Relaxed structures from a DFT study of the aqueous cleavage of the Ge-O bond of GeCl3-OGeH3 (a cluster model of GeO2) by HF with H3O⁺; 3 further explicit waters, its parts already together

They can include metastable forms and fragments. Learned potentials proposed many of the starting structures.

The reactants' complex (3 Cl, 1 F, 2 Ge, 13 H and 5 O atoms, charge +1, singlet), relaxed in B3LYP-D4 in a continuum of water:
24
pbc="F F F"
Cl -2.43 -3.204 -2.057
Ge -1.915 -2.02 -0.337
Cl -2.082 -3.244 1.424
Cl -3.285 -0.382 -0.166
O -0.28 -1.391 -0.486
Ge 1.218 -2.253 -1.238
F -1.45 2.836 -0.363
O 0.607 0.113 1.571
O 0.092 1.345 -1.466
O 2.333 1.493 0.181
O -1.148 1.825 2.137
H 1.094 -3.715 -0.801
H 2.362 -1.479 -0.586
H 1.069 -2.032 -2.744
H -0.804 2.198 -0.847
H -0.147 0.798 1.826
H 1.34 0.644 1.115
H 0.235 -0.487 0.863
H 0.954 1.46 -1.003
H -0.167 0.424 -1.258
H 2.605 2.356 0.533
H 3.154 1.035 -0.063
H -1.389 2.242 1.279
H -1.968 1.441 2.487

The products' complex (3 Cl, 1 F, 2 Ge, 13 H and 5 O atoms, charge +1, singlet), relaxed in B3LYP-D4 in a continuum of water:
24
pbc="F F F"
Cl 0.379 2.71 3.014
Ge -0.884 0.882 2.38
Cl -2.04 0.869 4.244
Cl 0.862 -0.449 2.296
O 1.23 -0.084 -1.635
Ge 2.518 1.067 -0.815
F -1.944 -0.566 1.791
O -1.662 -1.701 -0.468
O -1.492 1.752 0.92
O -1.251 0.616 -1.499
O 0.804 -2.546 -0.773
H 1.661 2.005 0.028
H 3.182 1.708 -2.032
H 3.38 0.072 -0.046
H -1.738 1.06 -2.211
H -0.745 -2.125 -0.529
H -1.78 -1.358 0.473
H 1.181 -1.029 -1.292
H -1.144 2.66 0.902
H 0.274 0.266 -1.651
H -1.391 1.132 -0.657
H -1.604 -0.848 -1.023
H 1.275 -2.851 0.022
H 0.932 -3.242 -1.44

An intermediate (3 Cl, 1 F, 2 Ge, 13 H and 5 O atoms, charge +1, singlet), relaxed in B3LYP-D4 in a continuum of water:
24
pbc="F F F"
Cl -2.357 -1.466 -3.18
Ge -1.574 0.163 -1.937
Cl -0.948 1.418 -3.762
Cl -2.93 1.729 -1.196
O 0.109 0.048 -1.314
Ge 1.451 1.331 -1.322
F -2.08 -0.872 -0.429
O -1.182 -0.214 1.866
O 0.926 -1.775 2.164
O 0.851 -2.144 -0.402
O -0.4 2.203 1.721
H 2.209 1.176 -2.643
H 0.753 2.682 -1.156
H 2.27 0.907 -0.098
H -1.547 -0.482 0.965
H 1.727 -2.355 -0.775
H -0.855 0.768 1.795
H -0.381 -0.795 2.046
H 1.727 -1.337 2.499
H 0.801 -2.565 2.718
H 0.529 -1.211 -0.797
H 0.949 -2.049 0.605
H 0.569 2.255 1.776
H -0.618 2.585 0.855

An intermediate (3 Cl, 1 F, 2 Ge, 13 H and 5 O atoms, charge +1, singlet), relaxed in B3LYP-D4 in a continuum of water:
24
pbc="F F F"
Cl -2.236 -1.496 -3.252
Ge -1.521 0.139 -1.991
Cl -2.912 1.649 -1.229
Cl -0.866 1.427 -3.752
O 0.213 0.082 -1.363
Ge 1.593 1.385 -1.396
F -1.929 -0.917 -0.494
O -1.167 -0.182 1.86
O 0.81 -1.788 2.366
O 1.034 -2.014 -0.363
O -0.264 2.189 1.659
H 2.399 0.941 -0.176
H 2.3 1.191 -2.736
H 0.846 2.705 -1.229
H -1.487 -0.473 0.957
H 0.98 -1.999 0.624
H -0.794 0.78 1.765
H -0.399 -0.795 2.115
H 1.575 -1.394 2.818
H 0.582 -2.583 2.877
H 0.522 -0.849 -0.896
H 0.497 -2.77 -0.649
H 0.707 2.192 1.689
H -0.485 2.582 0.798

An intermediate (3 Cl, 1 F, 2 Ge, 13 H and 5 O atoms, charge +1, singlet), relaxed in B3LYP-D4 in a continuum of water:
24
pbc="F F F"
Cl -2.434 -2.046 -1.227
Ge -0.363 -1.779 -0.328
Cl -0.552 -3.416 1.211
Cl 0.672 -3.035 -1.907
O -1.092 -0.483 0.947
Ge -2.272 -0.661 2.404
F 1.3 -1.271 0.323
O 2.151 0.895 -2.271
O -0.197 -0.125 -1.507
O 2.122 1.151 0.322
O -0.236 2.079 0.794
H -3.316 -1.664 1.924
H -2.779 0.775 2.545
H -1.406 -1.139 3.569
H 2.267 1.218 -0.676
H 2.094 1.65 -2.88
H 2.842 0.312 -2.63
H -0.788 0.459 0.82
H -0.832 -0.104 -2.243
H 0.692 0.169 -1.864
H 1.887 0.183 0.449
H 1.246 1.639 0.519
H -0.379 2.574 1.618
H -0.626 2.62 0.087
